Relaxed structures: P-3m1 TiS2(0001) on Pnma SnS(100)

7 cells of TiS2(0001) on 4 of SnS(100), with [1-540] along [001]; the film is strained by +1.4% and −1.9% in the plane and +0.6% along its normal. The learned potential PET-MAD placed the film on the substrate, for up to three pairs of terminations. DFT then relaxed up to 6 Å on each side of the interface, with the rest of the substrate held and the rest of the film rigid, and the same atoms of each slab alone.

The interface (88 S, 32 Sn and 28 Ti atoms), relaxed in r2SCAN+rVV10:
148
Lattice="0 8.8518 0 -7.9245 -4.4259 0 0 0 56" pbc="T T F"
Sn -4.958 -0.457 6.682
Sn -0.996 -0.458 6.682
Sn -4.958 3.968 6.682
Sn -0.996 3.968 6.682
S -6.939 -2.191 7.046
S -6.939 2.235 7.046
S -2.977 2.235 7.046
S -2.977 6.661 7.046
S -4.96 0.009 9.247
S -0.998 0.009 9.247
S -4.96 4.435 9.247
S -0.998 4.435 9.247
Sn -6.944 -2.687 9.595
Sn -6.944 1.739 9.595
Sn -2.982 1.739 9.595
Sn -2.982 6.165 9.595
Sn -4.953 -1.656 12.293
Sn -4.953 2.77 12.293
Sn -0.991 2.769 12.293
Sn -0.991 7.195 12.293
S -6.934 0.069 12.639
S -2.972 0.069 12.639
S -6.934 4.495 12.639
S -2.972 4.495 12.639
S -4.953 -2.144 14.883
S -4.953 2.282 14.883
S -0.991 2.282 14.883
S -0.991 6.708 14.883
Sn -6.934 -3.869 15.23
Sn -6.934 0.557 15.23
Sn -2.972 0.557 15.23
Sn -2.972 4.983 15.23
Sn -4.953 -0.557 17.875
Sn -4.953 3.869 17.875
Sn -0.991 3.869 17.875
Sn -0.991 8.295 17.875
S -6.934 -2.282 18.221
S -6.934 2.144 18.221
S -2.972 2.144 18.221
S -2.972 6.569 18.221
S -4.953 -0.069 20.465
S -0.991 -0.069 20.465
S -4.953 4.356 20.465
S -0.991 4.356 20.465
Sn -6.934 -2.769 20.811
Sn -6.934 1.656 20.811
Sn -2.972 1.656 20.811
Sn -2.972 6.082 20.811
Sn -0.993 2.753 23.445
Sn -4.949 -1.678 23.474
Sn -4.96 2.737 23.47
Sn -0.996 7.158 23.498
S -2.984 4.472 23.725
S -6.937 0.05 23.752
S -2.974 0.04 23.814
S -6.946 4.461 23.779
S -4.956 -2.15 26.011
S -4.96 2.289 26.022
S -1 2.323 25.994
S -0.988 6.671 26.038
Sn -2.983 4.915 26.349
Sn -6.943 -3.874 26.381
Sn -6.92 0.505 26.378
Sn -2.956 0.578 26.42
S -7.588 -1.465 29.268
S -4.199 -0.831 29.268
S -0.802 -0.203 29.258
S -6.471 1.692 29.28
S -3.067 2.324 29.262
S -5.322 4.848 29.272
S -1.933 5.481 29.29
Ti -5.713 -2.087 30.692
Ti -4.574 1.07 30.699
Ti -1.18 1.705 30.686
Ti -6.853 3.605 30.701
Ti -3.452 4.232 30.722
Ti -0.049 4.864 30.72
Ti -2.321 7.401 30.689
S -7.221 -3.342 32.094
S -6.087 -0.184 32.101
S -2.691 0.453 32.093
S -4.961 2.976 32.099
S -1.562 3.603 32.102
S -3.825 6.143 32.097
S -0.432 6.778 32.099
S -7.611 -1.419 35.016
S -4.215 -0.787 35.016
S -0.818 -0.154 35.016
S -6.479 1.743 35.016
S -3.082 2.375 35.016
S -5.347 4.904 35.016
S -1.95 5.536 35.016
Ti -5.73 -2.042 36.429
Ti -4.598 1.12 36.429
Ti -1.202 1.752 36.429
Ti -6.862 3.649 36.429
Ti -3.466 4.281 36.429
Ti -0.069 4.913 36.429
Ti -2.333 7.442 36.429
S -7.244 -3.296 37.842
S -6.112 -0.135 37.842
S -2.716 0.497 37.842
S -4.98 3.027 37.842
S -1.584 3.659 37.842
S -3.848 6.188 37.842
S -0.452 6.82 37.842
S -7.611 -1.419 40.773
S -4.215 -0.787 40.773
S -0.818 -0.154 40.773
S -6.479 1.743 40.773
S -3.082 2.375 40.773
S -5.347 4.904 40.773
S -1.95 5.536 40.773
Ti -5.73 -2.042 42.186
Ti -4.598 1.12 42.186
Ti -1.202 1.752 42.186
Ti -6.862 3.649 42.186
Ti -3.466 4.281 42.186
Ti -0.069 4.913 42.186
Ti -2.333 7.442 42.186
S -7.244 -3.296 43.599
S -6.112 -0.135 43.599
S -2.716 0.497 43.599
S -4.98 3.027 43.599
S -1.584 3.659 43.599
S -3.848 6.188 43.599
S -0.452 6.82 43.599
S -7.636 -1.374 46.517
S -4.24 -0.741 46.517
S -0.844 -0.109 46.517
S -6.504 1.788 46.517
S -3.108 2.42 46.517
S -5.372 4.949 46.517
S -1.976 5.581 46.517
Ti -5.759 -1.988 47.925
Ti -4.627 1.173 47.925
Ti -1.231 1.805 47.925
Ti -6.891 3.702 47.925
Ti -3.495 4.334 47.925
Ti -0.099 4.966 47.925
Ti -2.363 7.495 47.925
S -7.27 -3.249 49.341
S -6.138 -0.088 49.341
S -2.742 0.544 49.341
S -5.006 3.073 49.341
S -1.61 3.706 49.341
S -3.874 6.235 49.341
S -0.478 6.867 49.341

The strained slab of P-3m1 TiS2(0001) alone (56 S and 28 Ti atoms), relaxed in r2SCAN+rVV10:
84
Lattice="0 8.8518 0 -7.9245 -4.4259 0 0 0 33.6" pbc="T T F"
S -7.597 -1.465 6.765
S -4.201 -0.833 6.765
S -0.805 -0.2 6.765
S -6.465 1.697 6.765
S -3.069 2.329 6.765
S -5.333 4.858 6.765
S -1.937 5.49 6.765
Ti -5.716 -2.088 8.181
Ti -4.584 1.074 8.181
Ti -1.188 1.706 8.181
Ti -6.848 3.603 8.181
Ti -3.452 4.235 8.181
Ti -0.056 4.867 8.181
Ti -2.32 7.396 8.181
S -7.231 -3.341 9.59
S -6.099 -0.179 9.59
S -2.703 0.453 9.59
S -4.967 2.982 9.59
S -1.571 3.614 9.59
S -3.835 6.144 9.59
S -0.439 6.776 9.59
S -7.618 -1.416 12.511
S -4.222 -0.783 12.511
S -0.826 -0.151 12.511
S -6.486 1.746 12.511
S -3.09 2.378 12.511
S -5.354 4.907 12.511
S -1.958 5.539 12.511
Ti -5.737 -2.038 13.924
Ti -4.605 1.123 13.924
Ti -1.209 1.755 13.924
Ti -6.869 3.652 13.924
Ti -3.473 4.284 13.924
Ti -0.077 4.917 13.924
Ti -2.341 7.446 13.924
S -7.252 -3.293 15.337
S -6.12 -0.132 15.337
S -2.724 0.501 15.337
S -4.988 3.03 15.337
S -1.591 3.662 15.337
S -3.856 6.191 15.337
S -0.459 6.823 15.337
S -7.618 -1.416 18.268
S -4.222 -0.783 18.268
S -0.826 -0.151 18.268
S -6.486 1.746 18.268
S -3.09 2.378 18.268
S -5.354 4.907 18.268
S -1.958 5.539 18.268
Ti -5.737 -2.038 19.681
Ti -4.605 1.123 19.681
Ti -1.209 1.755 19.681
Ti -6.869 3.652 19.681
Ti -3.473 4.284 19.681
Ti -0.077 4.917 19.681
Ti -2.341 7.446 19.681
S -7.252 -3.293 21.094
S -6.12 -0.132 21.094
S -2.724 0.501 21.094
S -4.988 3.03 21.094
S -1.591 3.662 21.094
S -3.856 6.191 21.094
S -0.459 6.823 21.094
S -7.644 -1.371 24.012
S -4.248 -0.738 24.012
S -0.852 -0.106 24.012
S -6.512 1.791 24.012
S -3.116 2.423 24.012
S -5.38 4.952 24.012
S -1.984 5.584 24.012
Ti -5.766 -1.985 25.419
Ti -4.635 1.176 25.419
Ti -1.238 1.808 25.419
Ti -6.899 3.705 25.419
Ti -3.502 4.337 25.419
Ti -0.106 4.97 25.419
Ti -2.37 7.499 25.419
S -7.278 -3.246 26.835
S -6.146 -0.085 26.835
S -2.75 0.547 26.835
S -5.014 3.077 26.835
S -1.618 3.709 26.835
S -3.882 6.238 26.835
S -0.486 6.87 26.835
